Relaxed structures: Cd3SbClI2

In Cd3SbClI2, every Sb atom was replaced by P, As or Bi. Each began in the structure of Cd3SbClI2, and the atoms and the lattice relaxed within its symmetry.

Cd3SbClI2 (Pm), relaxed in HSE12s:
{"group": "Pm", "cell": {"a": 7.48, "b": 4.715, "c": 7.819, "beta": 91.9}, "sites": [["Cd", "1a", 0.7415, 0, 0.4923], ["Cd", "1a", 0.9998, 0, 0.0067], ["Cd", "1b", 0.5262, 0.5, 0.935], ["Cl", "1b", 0.1755, 0.5, 0.9318], ["I", "1a", 0.0876, 0, 0.3582], ["I", "1b", 0.5704, 0.5, 0.3262], ["Sb", "1a", 0.6767, 0, 0.8353]]}

Cd3PClI2 (Pm), relaxed in HSE06:
{"group": "Pm", "cell": {"a": 7.366, "b": 4.426, "c": 7.476, "beta": 90.54}, "sites": [["Cd", "1a", 0.7342, 0, 0.5181], ["Cd", "1a", 0.9919, 0, 0.9905], ["Cd", "1b", 0.5541, 0.5, 0.9304], ["Cl", "1b", 0.1867, 0.5, 0.9021], ["I", "1a", 0.0773, 0, 0.357], ["I", "1b", 0.5472, 0.5, 0.3402], ["P", "1a", 0.6864, 0, 0.8472]]}

Cd3PClI2 (Pm), relaxed in PBEsol:
{"group": "Pm", "cell": {"a": 7.22, "b": 4.37, "c": 7.333, "beta": 90.76}, "sites": [["Cd", "1a", 0.7377, 0, 0.5156], ["Cd", "1a", 0.9914, 0, 0.993], ["Cd", "1b", 0.5509, 0.5, 0.9326], ["Cl", "1b", 0.1835, 0.5, 0.8968], ["I", "1a", 0.0872, 0, 0.361], ["I", "1b", 0.5438, 0.5, 0.3397], ["P", "1a", 0.6832, 0, 0.8467]]}

Cd3PClI2 (Pm), relaxed in r2SCAN:
{"group": "Pm", "cell": {"a": 7.302, "b": 4.423, "c": 7.411, "beta": 91.34}, "sites": [["Cd", "1a", 0.7394, 0, 0.5185], ["Cd", "1a", 0.9893, 0, 0.9955], ["Cd", "1b", 0.5489, 0.5, 0.9256], ["Cl", "1b", 0.1804, 0.5, 0.8985], ["I", "1a", 0.0869, 0, 0.364], ["I", "1b", 0.5511, 0.5, 0.3365], ["P", "1a", 0.6819, 0, 0.8468]]}

Cd3PClI2 (Pm), relaxed in HSE12s:
{"group": "Pm", "cell": {"a": 7.36, "b": 4.419, "c": 7.472, "beta": 90.53}, "sites": [["Cd", "1a", 0.7328, 0, 0.5177], ["Cd", "1a", 0.994, 0, 0.9891], ["Cd", "1b", 0.5544, 0.5, 0.9314], ["Cl", "1b", 0.1876, 0.5, 0.9025], ["I", "1a", 0.0762, 0, 0.3567], ["I", "1b", 0.5454, 0.5, 0.3405], ["P", "1a", 0.6874, 0, 0.8474]]}

Cd3AsClI2 (Pm), relaxed in PBEsol:
{"group": "Pm", "cell": {"a": 7.26, "b": 4.466, "c": 7.429, "beta": 91.12}, "sites": [["As", "1a", 0.6794, 0, 0.8427], ["Cd", "1a", 0.7417, 0, 0.5063], ["Cd", "1a", 0.9939, 0, 0.9976], ["Cd", "1b", 0.5411, 0.5, 0.936], ["Cl", "1b", 0.1792, 0.5, 0.9048], ["I", "1a", 0.0921, 0, 0.361], ["I", "1b", 0.5505, 0.5, 0.337]]}

Cd3AsClI2 (Pm), relaxed in r2SCAN:
{"group": "Pm", "cell": {"a": 7.335, "b": 4.518, "c": 7.504, "beta": 91.75}, "sites": [["As", "1a", 0.6779, 0, 0.843], ["Cd", "1a", 0.7433, 0, 0.5098], ["Cd", "1a", 0.9915, 0, 0.0004], ["Cd", "1b", 0.5388, 0.5, 0.9282], ["Cl", "1b", 0.176, 0.5, 0.9063], ["I", "1a", 0.0922, 0, 0.3644], ["I", "1b", 0.5582, 0.5, 0.3332]]}

Cd3AsClI2 (Pm), relaxed in HSE12s:
{"group": "Pm", "cell": {"a": 7.403, "b": 4.511, "c": 7.576, "beta": 90.94}, "sites": [["As", "1a", 0.6841, 0, 0.8437], ["Cd", "1a", 0.7359, 0, 0.5092], ["Cd", "1a", 0.9964, 0, 0.9943], ["Cd", "1b", 0.5448, 0.5, 0.9332], ["Cl", "1b", 0.1841, 0.5, 0.911], ["I", "1a", 0.0801, 0, 0.3571], ["I", "1b", 0.5525, 0.5, 0.3368]]}

Cd3BiClI2 (Pm), relaxed in PBEsol:
{"group": "Pm", "cell": {"a": 7.369, "b": 4.727, "c": 7.777, "beta": 93.64}, "sites": [["Bi", "1a", 0.6653, 0, 0.8247], ["Cd", "1a", 0.7565, 0, 0.4812], ["Cd", "1a", 0.9959, 0, 0.0161], ["Cd", "1b", 0.512, 0.5, 0.9401], ["Cl", "1b", 0.163, 0.5, 0.9365], ["I", "1a", 0.1077, 0, 0.3659], ["I", "1b", 0.5774, 0.5, 0.321]]}

Cd3BiClI2 (Pm), relaxed in HSE12s:
{"group": "Pm", "cell": {"a": 7.522, "b": 4.792, "c": 7.909, "beta": 92.72}, "sites": [["Bi", "1a", 0.6706, 0, 0.8299], ["Cd", "1a", 0.7477, 0, 0.4857], ["Cd", "1a", 0.9988, 0, 0.0102], ["Cd", "1b", 0.5183, 0.5, 0.9381], ["Cl", "1b", 0.1718, 0.5, 0.9398], ["I", "1a", 0.0922, 0, 0.3591], ["I", "1b", 0.5783, 0.5, 0.3225]]}

Cd3AsClI2 (Pm), held on the lattice of Cd3SbClI2, relaxed in HSE06:
{"group": "Pm", "cell": {"a": 7.487, "b": 4.724, "c": 7.817, "beta": 91.84}, "sites": [["As", "1a", 0.679, 0, 0.8399], ["Cd", "1a", 0.7349, 0, 0.512], ["Cd", "1a", 0.9889, 0, 0.997], ["Cd", "1b", 0.5479, 0.5, 0.9246], ["Cl", "1b", 0.1844, 0.5, 0.9275], ["I", "1a", 0.0714, 0, 0.3512], ["I", "1b", 0.5713, 0.5, 0.3331]]}

Cd3AsClI2 (Pm), held on the lattice of Cd3SbClI2, relaxed in PBEsol:
{"group": "Pm", "cell": {"a": 7.301, "b": 4.677, "c": 7.66, "beta": 92.48}, "sites": [["As", "1a", 0.6735, 0, 0.8379], ["Cd", "1a", 0.7384, 0, 0.5087], ["Cd", "1a", 0.9889, 0, 0.9992], ["Cd", "1b", 0.5456, 0.5, 0.9277], ["Cl", "1b", 0.1792, 0.5, 0.9266], ["I", "1a", 0.0828, 0, 0.3565], ["I", "1b", 0.5695, 0.5, 0.3288]]}

Cd3AsClI2 (Pm), held on the lattice of Cd3SbClI2, relaxed in r2SCAN:
{"group": "Pm", "cell": {"a": 7.342, "b": 4.74, "c": 7.737, "beta": 93.76}, "sites": [["As", "1a", 0.6706, 0, 0.8367], ["Cd", "1a", 0.7407, 0, 0.5119], ["Cd", "1a", 0.9872, 0, 0.0032], ["Cd", "1b", 0.543, 0.5, 0.9195], ["Cl", "1b", 0.1749, 0.5, 0.9263], ["I", "1a", 0.0856, 0, 0.3622], ["I", "1b", 0.5758, 0.5, 0.3256]]}

Cd3AsClI2 (Pm), held on the lattice of Cd3SbClI2, relaxed in HSE12s:
{"group": "Pm", "cell": {"a": 7.48, "b": 4.717, "c": 7.818, "beta": 91.78}, "sites": [["As", "1a", 0.6799, 0, 0.8403], ["Cd", "1a", 0.7335, 0, 0.5118], ["Cd", "1a", 0.9911, 0, 0.9957], ["Cd", "1b", 0.5482, 0.5, 0.9254], ["Cl", "1b", 0.1849, 0.5, 0.9281], ["I", "1a", 0.0701, 0, 0.3507], ["I", "1b", 0.5701, 0.5, 0.3334]]}
